Relaxed surfaces of SiS2 (I-42d)

Miller indices refer to the conventional cell with roughly a = 5.5 Å, c = 8.8 Å. A slab's termination, or an adsorbate's site, needn't be the most stable one. Unless it was free, the lattice is the bulk crystal's, which may come from another functional.

A (110) slab (16 S and 8 Si atoms), relaxed in r2SCAN:
24
Lattice="5.8578 0 0 -0.5952 5.8275 0 0 0 27.7137" pbc="T T F"
S 0.936 2.127 6.176
S 2.997 4.966 7.115
Si 2.268 2.973 7.3
S 3.445 2.111 8.826
Si 2.937 0.033 8.939
S 0.294 5.248 9.052
S 3.229 5.194 10.775
Si 0.001 0.002 10.909
S 0.435 2.094 11.044
S 0.136 5.011 12.744
Si -0.29 2.921 12.877
S 3.53 2.287 13
S 0.601 2.287 14.714
Si 2.639 2.921 14.837
S 3.065 5.011 14.97
S 3.364 2.094 16.67
Si 2.93 0.002 16.804
S 0.3 5.194 16.939
S 3.223 5.248 18.662
Si 0.008 0.033 18.774
S 0.516 2.111 18.888
Si 5.197 2.973 20.413
S 0.068 4.966 20.598
S 3.865 2.127 21.538

A (310) slab (48 S and 24 Si atoms), relaxed in r2SCAN with the first 30 atoms held:
72
Lattice="9.7964 0 0 -2.0791 15.5836 0 0 0 24.2547" pbc="T T F"
S -0.583 6.353 10.315
S 3.275 14.145 10.315
Si 1.751 1.558 10.372
S 6.98 2.608 10.428
Si 5.61 9.35 10.372
S 1.042 10.399 10.428
S 3.756 1.778 11.08
S 7.615 9.57 11.08
Si 0.356 4.675 11.249
Si 4.215 12.467 11.249
S 5.787 5.624 11.419
S -0.151 13.416 11.419
S 0.634 0.899 12.071
Si 6.828 3.896 12.127
S 4.493 8.691 12.071
Si 0.89 11.688 12.127
S 2.26 4.945 12.184
S 6.118 12.737 12.184
S 8.833 4.116 12.836
S 2.895 11.908 12.836
Si 5.432 7.013 13.005
Si -0.506 14.804 13.005
S 7.005 0.17 13.175
S 1.067 7.962 13.175
S 5.71 3.236 13.827
S -0.227 11.028 13.827
Si 2.107 6.233 13.883
S 7.336 7.283 13.94
Si 5.966 14.025 13.883
S 1.398 15.074 13.94
S 5.913 14.286 7.17
S 2.078 6.367 7.271
S 1.085 12.894 7.339
S 5.659 0.861 7.971
S -0.262 8.636 7.959
Si -0.744 12.964 8.006
S 4.117 3.586 8.054
S 5.185 5.349 8.245
S 7.755 11.349 8.346
Si 7.638 14.775 8.45
S 1.676 0.525 8.49
Si 3.753 6.894 8.548
S 5.48 8.26 8.482
Si 0.899 7.127 8.92
Si 4.741 14.921 8.895
Si 5.08 2.27 9.462
Si -0.843 10.001 9.476
S 0.706 3.309 9.684
S 4.545 11.086 9.678
S 2.551 7.575 10.147
S 6.436 15.304 10.104
S 6.414 10.508 14.11
S 2.469 2.713 14.155
S 4.129 6.47 14.576
S -1.8 14.224 14.572
Si 6.547 1.499 14.774
Si 0.647 9.31 14.798
Si 7.064 8.915 15.334
Si 3.193 1.141 15.364
Si 5.141 11.046 15.706
Si 1.33 3.354 15.819
S 1.323 5.551 15.766
S 5.179 13.255 15.768
S 8.35 1.366 15.898
S 3.043 11.256 16.007
S 2.273 9.346 16.212
S 5.114 1.129 16.29
Si 8.829 3.375 16.269
S -0.832 8.921 16.288
S 7.653 4.774 16.938
S 5.742 9.4 16.984
S 1.984 1.673 17.09

A (112) slab (40 S and 20 Si atoms), relaxed in r2SCAN with the first 24 atoms held:
60
Lattice="7.8521 0 0 0 11.7156 0 0 0 28.2888" pbc="T T F"
S 7.726 0.424 12.688
S 2.089 3.353 12.688
S 7.726 6.282 12.688
S 2.089 9.211 12.688
S 4.052 0.594 12.875
S 5.763 3.523 12.875
S 4.052 6.452 12.875
S 5.763 9.38 12.875
Si 3.926 2.631 13.51
Si 5.889 5.56 13.51
Si 3.926 8.489 13.51
Si 5.889 11.418 13.51
S 6.015 0.127 15.601
S 3.8 3.056 15.601
S 6.015 5.985 15.601
S 3.8 8.914 15.601
S 1.837 0.296 15.789
S 0.126 3.225 15.789
S 1.837 6.154 15.789
S 0.126 9.083 15.789
Si 1.963 2.334 16.423
Si 0 5.263 16.423
Si 1.963 8.192 16.423
Si 0 11.12 16.423
S 2.103 3.219 6.44
S 5.684 2.974 6.813
Si 5.642 4.993 6.839
S 7.339 6.191 6.791
S 3.689 0.284 7.21
S 4.104 6.317 7.204
S 6.039 9.442 7.213
Si 3.556 2.486 7.554
Si 5.884 7.419 7.887
Si 4.859 10.793 8.492
S 3.845 9.156 9.493
S 3.805 3.264 9.603
S 5.931 0.511 9.666
S 1.652 0.895 9.935
S 0.133 3.914 9.914
S 0.202 9.652 9.946
S 1.893 6.783 9.958
S 6.058 6.87 9.955
Si 1.942 2.921 10.573
Si 0.037 5.943 10.584
Si 2.034 8.837 10.602
Si 7.753 11.642 10.622
S 4.052 0.06 18.132
S 2.032 2.773 18.532
S 7.55 5.717 18.497
S 7.673 11.588 18.503
S 5.564 3.218 18.571
S 2.35 8.274 18.554
Si 5.414 5.359 18.794
Si 4.312 7.413 18.827
S 5.916 8.872 18.941
Si 3.91 1.955 19.114
Si 5.701 10.986 19.169
S 4.553 6.142 20.584
S 5.689 0.266 21.112
S 3.917 1.37 21.18

A (111) slab (24 S and 12 Si atoms), relaxed in r2SCAN with the first 14 atoms held:
36
Lattice="7.8521 0 0 -3.926 9.5402 0 0 0 24.2243" pbc="T T F"
S 1.837 6.986 10.208
S -1.837 6.882 10.438
Si 0 7.925 10.77
S 4.052 4.197 11.103
S -0.126 4.093 11.333
Si -1.963 5.136 11.665
S 1.837 1.408 11.997
S 6.015 1.304 12.227
Si 0 2.347 12.559
S 0.126 8.159 12.892
S 3.8 8.055 13.122
Si 1.963 9.098 13.454
S -2.089 5.37 13.786
S 2.089 5.266 14.016
S 1.786 8.785 7.05
S 0.289 5.799 7.142
S 3.864 5.72 7.804
Si 1.806 6.647 8.063
S 5.8 2.881 8.152
Si 6.264 0.819 8.272
S 2.073 2.948 8.607
Si 3.938 3.94 8.96
S 0.245 0.108 9.051
S 3.657 0.121 9.523
Si 1.863 1.272 9.892
S 3.827 2.373 13.94
Si 3.927 6.318 14.353
S 0.23 2.621 14.672
Si 2.256 3.329 14.957
S -1.887 9.248 15.278
Si 3.71 1.065 15.585
S 1.657 9.508 15.592
S 4.18 6.602 16.466
Si -1.944 7.822 16.791
S 2.901 2.611 16.918
S -0.816 7.66 18.362
